Relaxed structures: Pm-3m AuZn(110) on Fm-3m TiN(100)

2 cells of AuZn(110) on 3 of TiN(100), with [001] along [011]; the film is strained by +1.1% and −4.7% in the plane and +3.0% along its normal. The learned potential PET-MAD placed the film on the substrate, for up to three pairs of terminations. DFT then relaxed up to 6 Å on each side of the interface, with the rest of the substrate held and the rest of the film rigid, and the same atoms of each slab alone.

The interface (12 Au, 18 N, 18 Ti and 12 Zn atoms), relaxed in r2SCAN+rVV10:
60
Lattice="2.9929 0 0 0 8.9787 0 0 0 38.4" pbc="T T F"
N 0.001 0 6.816
N 0.001 2.993 6.816
N 0.001 5.985 6.816
Ti 1.496 1.494 6.998
Ti 1.496 4.487 6.998
Ti 1.496 7.48 6.998
N 1.496 1.495 8.979
Ti 2.991 2.991 8.999
N 1.496 4.488 8.979
Ti 2.991 5.984 8.999
N 1.496 7.481 8.979
Ti 2.991 8.977 8.999
Ti 1.494 1.496 11.079
N 2.992 2.992 11.109
Ti 1.494 4.489 11.079
N 2.992 5.984 11.109
Ti 1.494 7.482 11.079
N 2.992 8.977 11.109
N 1.495 1.495 13.171
Ti 2.991 2.993 13.203
N 1.495 4.491 13.171
Ti 2.991 5.989 13.213
N 1.495 7.482 13.19
Ti 2.991 8.975 13.212
N 2.992 0 15.347
Ti 1.495 1.482 15.282
N 2.992 2.993 15.325
Ti 1.495 4.505 15.283
N 2.992 5.987 15.348
Ti 1.495 7.482 15.308
N 1.495 1.502 17.343
N 1.495 4.486 17.346
Ti 2.992 0.041 17.408
Ti 2.992 2.992 17.369
Ti 2.992 5.947 17.409
N 1.495 7.483 17.468
Zn 1.498 7.508 19.774
Zn 1.499 3.019 20.078
Au 0.002 0.739 20.178
Au 0.002 5.299 20.189
Au 0.003 3.032 22.332
Au 0.003 7.521 22.287
Zn 1.499 0.788 22.445
Zn 1.499 5.275 22.46
Zn 1.5 3.395 24.611
Zn 1.5 7.886 24.571
Au 0.003 1.14 24.697
Au 0.003 5.653 24.695
Zn 1.5 1.026 26.888
Au 0.004 3.271 26.888
Zn 1.5 5.515 26.888
Au 0.004 7.76 26.888
Au 0.002 1.026 29.139
Au 0.002 5.515 29.139
Zn 1.497 3.274 29.182
Zn 1.497 7.763 29.182
Zn 1.497 1.028 31.524
Au 0 3.27 31.452
Zn 1.497 5.517 31.524
Au 0 7.76 31.452

The strained slab of Pm-3m AuZn(110) alone (12 Au and 12 Zn atoms), relaxed in r2SCAN+rVV10:
24
Lattice="2.9929 0 0 0 8.9787 0 0 0 25.6" pbc="T T F"
Zn 1.506 3.281 7.03
Zn 1.504 7.771 7.038
Au 0.006 1.034 7.092
Au 0.01 5.523 7.098
Zn 1.501 1.021 9.352
Au 2.992 3.264 9.431
Zn 1.506 5.511 9.356
Au 0.011 7.755 9.439
Au 0.01 1.042 11.655
Zn 1.505 3.289 11.684
Au 0.012 5.528 11.656
Zn 1.505 7.777 11.689
Zn 1.509 1.019 13.934
Au 0.013 3.263 13.934
Zn 1.509 5.508 13.934
Au 0.013 7.753 13.934
Au 0.011 1.019 16.184
Zn 1.506 3.267 16.228
Au 0.011 5.508 16.184
Zn 1.506 7.756 16.228
Au 0.009 3.263 18.498
Au 0.009 7.752 18.498
Zn 1.506 1.021 18.57
Zn 1.506 5.51 18.57
